Relaxed structures from a DFT study of these cases:
- solid Zr(C5Me5)(BH4)2Cl; molecular crystal, 4 formula units per primitive cell
- gaseous Zr(C5Me5)(BH4)2Cl; 4 formula units per primitive cell

They can include metastable forms, forms that only their symmetry keeps from distorting, and reference structures, such as a clean host or a free molecule. Many lattices were held, and may come from another functional.

The crystal (ZrB2C10H23Cl), relaxed in rev-vdW-DF2 with the lattice free:
{"group": "P2_1/c", "cell": {"a": 7.171, "b": 14.383, "c": 14.709, "beta": 115.7}, "sites": [["B", "4e", 0.1092, 0.2203, 0.1827], ["B", "4e", 0.2036, 0.088, 0.8749], ["C", "4e", 0.1621, 0.6987, 0.1051], ["C", "4e", 0.2431, 0.5847, 0.5979], ["C", "4e", 0.2555, 0.7382, 0.6945], ["C", "4e", 0.2939, 0.6407, 0.6916], ["C", "4e", 0.3405, 0.7335, 0.298], ["C", "4e", 0.35, 0.636, 0.3351], ["C", "4e", 0.4017, 0.6087, 0.7934], ["C", "4e", 0.4292, 0.6864, 0.8591], ["C", "4e", 0.4527, 0.1856, 0.5285], ["C", "4e", 0.4876, 0.5134, 0.8266], ["Cl", "4e", 0.0931, 0.5407, 0.897], ["H", "4e", 0.041, 0.0416, 0.8308], ["H", "4e", 0.057, 0.7362, 0.0369], ["H", "4e", 0.0695, 0.742, 0.3806], ["H", "4e", 0.0761, 0.6405, 0.1175], ["H", "4e", 0.0891, 0.2092, 0.2634], ["H", "4e", 0.0976, 0.6075, 0.5351], ["H", "4e", 0.1389, 0.1674, 0.8849], ["H", "4e", 0.1675, 0.1503, 0.1585], ["H", "4e", 0.2202, 0.2108, 0.695], ["H", "4e", 0.2253, 0.5927, 0.2805], ["H", "4e", 0.2278, 0.5102, 0.6103], ["H", "4e", 0.2793, 0.0976, 0.8143], ["H", "4e", 0.2845, 0.6676, 0.0882], ["H", "4e", 0.286, 0.1949, 0.507], ["H", "4e", 0.3164, 0.0558, 0.9552], ["H", "4e", 0.3391, 0.6329, 0.4073], ["H", "4e", 0.3582, 0.0077, 0.6727], ["H", "4e", 0.3673, 0.5916, 0.5732], ["H", "4e", 0.3879, 0.0412, 0.2767], ["H", "4e", 0.4702, 0.1193, 0.4957], ["H", "4e", 0.4922, 0.501, 0.0963], ["H", "4e", 0.4989, 0.604, 0.3474], ["H", "4e", 0.499, 0.7424, 0.0068], ["Zr", "4e", 0.0484, 0.6573, 0.7704]]}

A free molecule (2 B, 10 C, 1 Cl, 23 H and 1 Zr atoms), relaxed in rev-vdW-DF2:
37
pbc="F F F"
H 0.161 -3.423 -1.185
H 0.447 -3.143 0.546
H 1.734 -2.813 -0.629
H 2.683 -1.157 -1.811
H 2.469 0.508 -2.384
H 1.73 -0.843 -3.277
H -2.774 -2.164 0.096
H -1.561 -2.359 1.378
H -2.654 -0.957 1.393
H -0.429 1.926 -3.248
H 1.07 2.302 -2.365
H -0.486 2.908 -1.768
H -3.293 1.005 -1.138
H -2.312 2.376 -0.574
H -2.933 1.192 0.592
H 2.292 -1.918 2.859
H -1.272 2.653 2.908
Cl 2.537 1.977 0.158
H 2.05 0.122 2.711
H 2.204 -0.975 1.053
H 0.569 -1.101 2.156
H -0.907 0.791 2.176
H 0.646 1.923 2.73
H -0.398 2.362 1.088
C 0.651 -2.75 -0.46
C 1.965 -0.461 -2.268
C -2.063 -1.617 0.741
C 0.009 2.048 -2.242
C -2.513 1.307 -0.417
C 0.139 -1.353 -0.632
C 0.715 -0.336 -1.454
C -1.087 -0.846 -0.096
C -0.167 0.794 -1.443
C -1.285 0.473 -0.613
B 1.827 -1 2.248
B -0.501 1.986 2.28
Zr 0.735 0.564 0.892

A free molecule (2 B, 10 C, 1 Cl, 23 H and 1 Zr atoms), relaxed in rev-vdW-DF2:
37
pbc="F F F"
H -0.329 -1.757 3.065
H -0.824 -0.052 3.069
H 0.9 -0.473 3.049
H 2.589 -1.251 1.748
H 3.107 -1.387 0.055
H 2.338 -2.77 0.86
H -3.212 -1.156 0.967
H -2.629 0.325 1.756
H -3.19 0.38 0.073
H 1.078 -2.856 -2.301
H 2.319 -1.593 -2.118
H 0.907 -1.298 -3.146
H -2.166 -1.83 -2.417
H -1.262 -0.476 -3.124
H -2.652 -0.158 -2.064
H 2.338 2.429 2.423
H -2.233 3.382 -0.902
Cl 1.895 1.407 -2.202
H 1.655 2.941 0.548
H 2.221 1.065 0.911
H 0.557 1.755 1.719
H -1.276 2.137 0.386
H -0.177 3.324 -0.784
H -1.163 1.771 -1.552
C -0.088 -0.759 2.66
C 2.32 -1.67 0.769
C -2.638 -0.227 0.805
C 1.239 -1.767 -2.209
C -1.784 -0.814 -2.217
C -0.113 -0.79 1.162
C 0.966 -1.209 0.318
C -1.254 -0.552 0.332
C 0.488 -1.243 -1.028
C -0.877 -0.824 -1.023
B 1.742 2.093 1.44
B -1.25 2.718 -0.737
Zr 0.458 1.182 -0.291
